Relaxed structures: F-43m NbFeSb(110) on Fd-3m Ge(100)

2 cells of NbFeSb(110) on 3 of Ge(100), with [1-10] along [011]; the film is strained by +1.5% and −4.3% in the plane and +1.8% along its normal. The learned potential PET-MAD placed the film on the substrate, for up to three pairs of terminations. DFT then relaxed up to 6 Å on each side of the interface, with the rest of the substrate held and the rest of the film rigid, and the same atoms of each slab alone.

The interface (22 Fe, 48 Ge, 6 H, 22 Nb and 22 Sb atoms), relaxed in r2SCAN+rVV10:
120
Lattice="4.0008 0 0 0 12.0024 0 0 0 60.48" pbc="T T F"
H 1.194 2.016 7.411
H 2.812 2.007 7.416
H 1.194 6.016 7.411
H 2.812 6.008 7.416
H 1.194 10.017 7.411
H 2.812 10.009 7.416
Ge 0.005 2.009 8.355
Ge 0.005 6.01 8.355
Ge 0.005 10.011 8.355
Ge 0.003 0.008 9.732
Ge 0.003 4.009 9.732
Ge 0.003 8.01 9.732
Ge 2.004 0.005 11.142
Ge 2.004 4.005 11.142
Ge 2.004 8.006 11.142
Ge 2.001 2.004 12.563
Ge 2.001 6.005 12.563
Ge 2.001 10.006 12.563
Ge 0 2 13.979
Ge 0 6.001 13.979
Ge 0 10.002 13.979
Ge 0 0 15.394
Ge 0 4.001 15.394
Ge 0 8.002 15.394
Ge 2 0 16.808
Ge 2 4.001 16.808
Ge 2 8.002 16.808
Ge 2 2 18.223
Ge 2 6.001 18.223
Ge 2 10.002 18.223
Ge 0 2 19.637
Ge 0 6.001 19.637
Ge 0 10.002 19.637
Ge 0 0 21.052
Ge 0 4.001 21.052
Ge 0 8.002 21.052
Ge 2 0 22.466
Ge 2 4.001 22.466
Ge 2 8.002 22.466
Ge 2 2 23.881
Ge 2 6.001 23.881
Ge 2 10.002 23.881
Ge 0 2.029 25.274
Ge 4 9.952 25.267
Ge 4 5.951 25.369
Ge 0.001 11.985 26.575
Ge 3.996 3.92 26.839
Ge 3.997 8.007 26.76
Ge 2.002 0.051 27.963
Ge 1.995 8.019 28.22
Ge 1.994 3.862 28.315
Ge 1.994 10.155 29.505
Ge 1.992 5.997 29.593
Ge 1.993 1.683 29.76
Sb 3.99 9.69 31.472
Fe 1.988 11.418 31.538
Nb 3.989 0.861 31.612
Sb 3.989 3.748 31.639
Nb 3.989 6.712 31.645
Fe 1.988 5.364 31.79
Fe 3.989 8.385 33.711
Nb 1.988 9.862 33.693
Sb 1.988 0.799 33.752
Fe 3.989 2.306 33.776
Nb 1.988 3.81 33.783
Sb 1.988 6.844 33.789
Nb 3.988 0.814 35.88
Sb 3.989 3.793 35.89
Fe 1.988 5.356 35.891
Nb 3.989 6.831 35.89
Sb 3.989 9.794 35.859
Fe 1.988 11.339 35.855
Sb 1.988 0.792 38.006
Fe 3.988 2.337 38.005
Nb 1.988 3.825 38.004
Sb 1.988 6.793 38.006
Fe 3.988 8.338 38.005
Nb 1.988 9.826 38.004
Nb 3.989 0.824 40.132
Sb 3.988 3.792 40.134
Fe 1.987 5.338 40.133
Nb 3.989 6.825 40.132
Sb 3.988 9.793 40.134
Fe 1.987 11.339 40.133
Sb 1.988 0.792 42.262
Fe 3.988 2.337 42.262
Nb 1.988 3.825 42.26
Sb 1.988 6.793 42.262
Fe 3.988 8.338 42.262
Nb 1.988 9.826 42.26
Nb 3.989 0.824 44.389
Sb 3.988 3.792 44.39
Fe 1.987 5.338 44.39
Nb 3.989 6.825 44.389
Sb 3.988 9.793 44.39
Fe 1.987 11.339 44.39
Sb 1.988 0.792 46.519
Fe 3.988 2.337 46.518
Nb 1.988 3.825 46.517
Sb 1.988 6.793 46.519
Fe 3.988 8.338 46.518
Nb 1.988 9.826 46.517
Nb 3.99 0.814 48.617
Fe 1.987 5.324 48.604
Nb 3.99 6.815 48.617
Fe 1.987 11.326 48.604
Sb 3.987 3.777 48.678
Sb 3.987 9.779 48.678
Sb 1.987 0.78 50.715
Sb 1.987 6.781 50.715
Fe 3.987 2.288 50.783
Nb 1.988 3.798 50.842
Fe 3.987 8.289 50.783
Nb 1.988 9.8 50.842
Fe 1.988 5.33 52.713
Fe 1.988 11.331 52.713
Nb 3.987 0.739 52.816
Nb 3.987 6.741 52.816
Sb 3.986 3.699 53.082
Sb 3.986 9.7 53.082

The strained slab of F-43m NbFeSb(110) alone (22 Fe, 22 Nb and 22 Sb atoms), relaxed in r2SCAN+rVV10:
66
Lattice="4.0008 0 0 0 12.0024 0 0 0 35.84" pbc="T T F"
Sb 3.985 3.697 7.105
Sb 3.985 9.698 7.105
Nb 3.985 0.791 7.399
Nb 3.985 6.792 7.399
Fe 1.985 5.343 7.451
Fe 1.984 11.344 7.451
Nb 1.985 3.838 9.334
Nb 1.985 9.839 9.334
Fe 3.985 2.29 9.367
Fe 3.985 8.291 9.367
Sb 1.985 0.799 9.475
Sb 1.985 6.801 9.475
Sb 3.985 3.768 11.508
Sb 3.985 9.769 11.508
Nb 3.985 0.8 11.564
Fe 1.985 5.328 11.556
Nb 3.985 6.801 11.564
Fe 1.985 11.33 11.556
Sb 1.985 0.781 13.665
Fe 3.984 2.326 13.665
Nb 1.985 3.814 13.663
Sb 1.985 6.782 13.665
Fe 3.984 8.327 13.665
Nb 1.985 9.815 13.663
Nb 3.986 0.813 15.792
Sb 3.985 3.781 15.793
Fe 1.984 5.327 15.793
Nb 3.986 6.814 15.792
Sb 3.985 9.782 15.793
Fe 1.984 11.328 15.793
Sb 1.985 0.781 17.922
Fe 3.984 2.326 17.921
Nb 1.985 3.814 17.92
Sb 1.985 6.782 17.922
Fe 3.984 8.327 17.921
Nb 1.985 9.815 17.92
Nb 3.986 0.813 20.048
Fe 1.984 5.327 20.05
Nb 3.986 6.814 20.048
Fe 1.984 11.328 20.05
Sb 3.985 3.781 20.05
Sb 3.985 9.782 20.05
Sb 1.985 0.781 22.178
Fe 3.984 2.326 22.178
Nb 1.985 3.814 22.177
Sb 1.985 6.782 22.178
Fe 3.984 8.327 22.178
Nb 1.985 9.815 22.177
Nb 3.986 0.803 24.277
Sb 3.984 3.767 24.338
Fe 1.984 5.313 24.264
Nb 3.986 6.804 24.277
Sb 3.984 9.768 24.338
Fe 1.984 11.315 24.264
Sb 1.984 0.769 26.375
Fe 3.984 2.276 26.442
Sb 1.984 6.77 26.375
Fe 3.984 8.278 26.442
Nb 1.984 3.787 26.501
Nb 1.984 9.789 26.501
Fe 1.985 5.319 28.372
Fe 1.985 11.32 28.372
Nb 3.983 0.728 28.476
Nb 3.983 6.73 28.476
Sb 3.982 3.688 28.742
Sb 3.982 9.689 28.742
